Relaxed point defects in Hf3Ge2 (P4/mbm)

Each is one defect in a periodic cell, named by the atoms that it adds and removes. Nearby atoms may have rearranged, and its site needn't be the most stable one. Unless it was free, the lattice is the bulk crystal's, which may come from another functional.

Cu in place of one Hf atom (CuGe24Hf35), relaxed in r2SCAN:
60
Lattice="7.1151 7.1151 0 -7.1151 7.1151 0 0 0 11.1098" pbc="T T T"
Hf -3.553 3.559 0.001
Hf -3.553 10.675 0.001
Cu -7.107 7.119 0.367
Hf -1.199 2.34 1.846
Hf 1.216 4.759 1.836
Hf -2.353 5.906 1.836
Hf 4.781 5.916 1.845
Hf -4.773 8.32 1.846
Hf 2.362 8.329 1.835
Hf -1.207 9.475 1.835
Hf 1.206 11.894 1.845
Ge 0.937 2.63 3.699
Hf -3.554 3.56 3.671
Ge -0.926 4.492 3.688
Ge -4.484 6.184 3.699
Ge 2.63 6.188 3.688
Hf 0.004 7.117 3.696
Ge -2.622 8.047 3.688
Ge 4.492 8.05 3.7
Ge 0.934 9.743 3.688
Hf -3.553 10.675 3.671
Ge -0.929 11.605 3.699
Hf -7.111 7.117 3.812
Hf -1.21 2.371 5.544
Hf 4.751 5.903 5.544
Hf -4.742 8.332 5.544
Hf 1.219 11.865 5.544
Hf 1.213 4.774 5.553
Hf -2.339 5.908 5.553
Hf 2.347 8.327 5.553
Hf -1.205 9.461 5.553
Hf -7.111 7.117 7.219
Ge 0.936 2.619 7.398
Hf -3.554 3.56 7.434
Ge -0.926 4.484 7.418
Ge -4.494 6.186 7.399
Ge 2.637 6.188 7.418
Hf 0.004 7.117 7.413
Ge -2.629 8.047 7.417
Ge 4.502 8.049 7.398
Ge 0.933 9.751 7.417
Hf -3.553 10.675 7.434
Ge -0.927 11.616 7.399
Hf -1.193 2.326 9.265
Hf 1.215 4.757 9.263
Hf -2.355 5.906 9.263
Hf 4.795 5.922 9.266
Hf -4.788 8.315 9.265
Hf 2.363 8.329 9.263
Hf -1.207 9.476 9.263
Hf 1.2 11.909 9.266
Ge 0.93 2.62 11.108
Ge -0.923 4.483 11.105
Ge -4.493 6.19 11.108
Ge 2.638 6.19 11.105
Hf 0.004 7.117 11.101
Ge -2.631 8.044 11.105
Ge 4.503 8.042 11.108
Ge 0.931 9.752 11.105
Ge -0.922 11.616 11.108

Cu in place of one Ge atom (CuGe23Hf36), relaxed in r2SCAN:
60
Lattice="7.1151 7.1151 0 -7.1151 7.1151 0 0 0 11.1098" pbc="T T T"
Ge 0.928 2.633 0
Hf -3.553 3.569 0
Hf 3.551 3.564 0
Ge -0.924 4.486 0
Ge -4.488 6.185 0
Cu 2.649 6.206 0
Hf -7.104 7.12 0
Hf 0.006 7.109 0
Ge 4.43 7.988 0
Ge -2.62 8.052 0
Ge 0.932 9.741 0
Ge -0.932 11.604 0
Hf -1.229 2.329 1.829
Hf 1.227 4.785 1.818
Hf -2.35 5.905 1.847
Hf 4.771 5.896 1.848
Hf -4.768 8.323 1.847
Hf 2.339 8.329 1.848
Hf 1.212 11.885 1.848
Hf -1.207 9.465 1.858
Hf 0 0.003 3.692
Ge 0.928 2.632 3.695
Hf -3.555 3.558 3.692
Ge -0.925 4.486 3.695
Ge -4.488 6.185 3.704
Ge 2.627 6.184 3.687
Hf -0.005 7.114 3.714
Ge -2.628 8.044 3.702
Ge 4.489 8.046 3.702
Ge 0.933 9.745 3.706
Hf -3.558 10.668 3.714
Ge -0.928 11.606 3.706
Hf -1.208 2.35 5.555
Hf 1.21 4.767 5.555
Hf -2.344 5.902 5.555
Hf 4.767 5.908 5.555
Hf -4.77 8.328 5.555
Hf 2.351 8.324 5.555
Hf -1.211 9.462 5.555
Hf 1.212 11.885 5.555
Hf 0 0.003 7.418
Ge 0.928 2.632 7.415
Hf -3.555 3.558 7.418
Ge -0.925 4.486 7.415
Ge -4.488 6.185 7.406
Ge 2.627 6.184 7.422
Hf -0.005 7.114 7.396
Ge -2.628 8.044 7.408
Ge 4.489 8.046 7.408
Ge 0.933 9.745 7.404
Hf -3.558 10.668 7.396
Ge -0.928 11.606 7.404
Hf -1.229 2.329 9.281
Hf 1.227 4.785 9.292
Hf -2.35 5.905 9.263
Hf 4.771 5.896 9.262
Hf -4.768 8.323 9.263
Hf 2.339 8.329 9.262
Hf -1.207 9.465 9.252
Hf 1.212 11.885 9.262
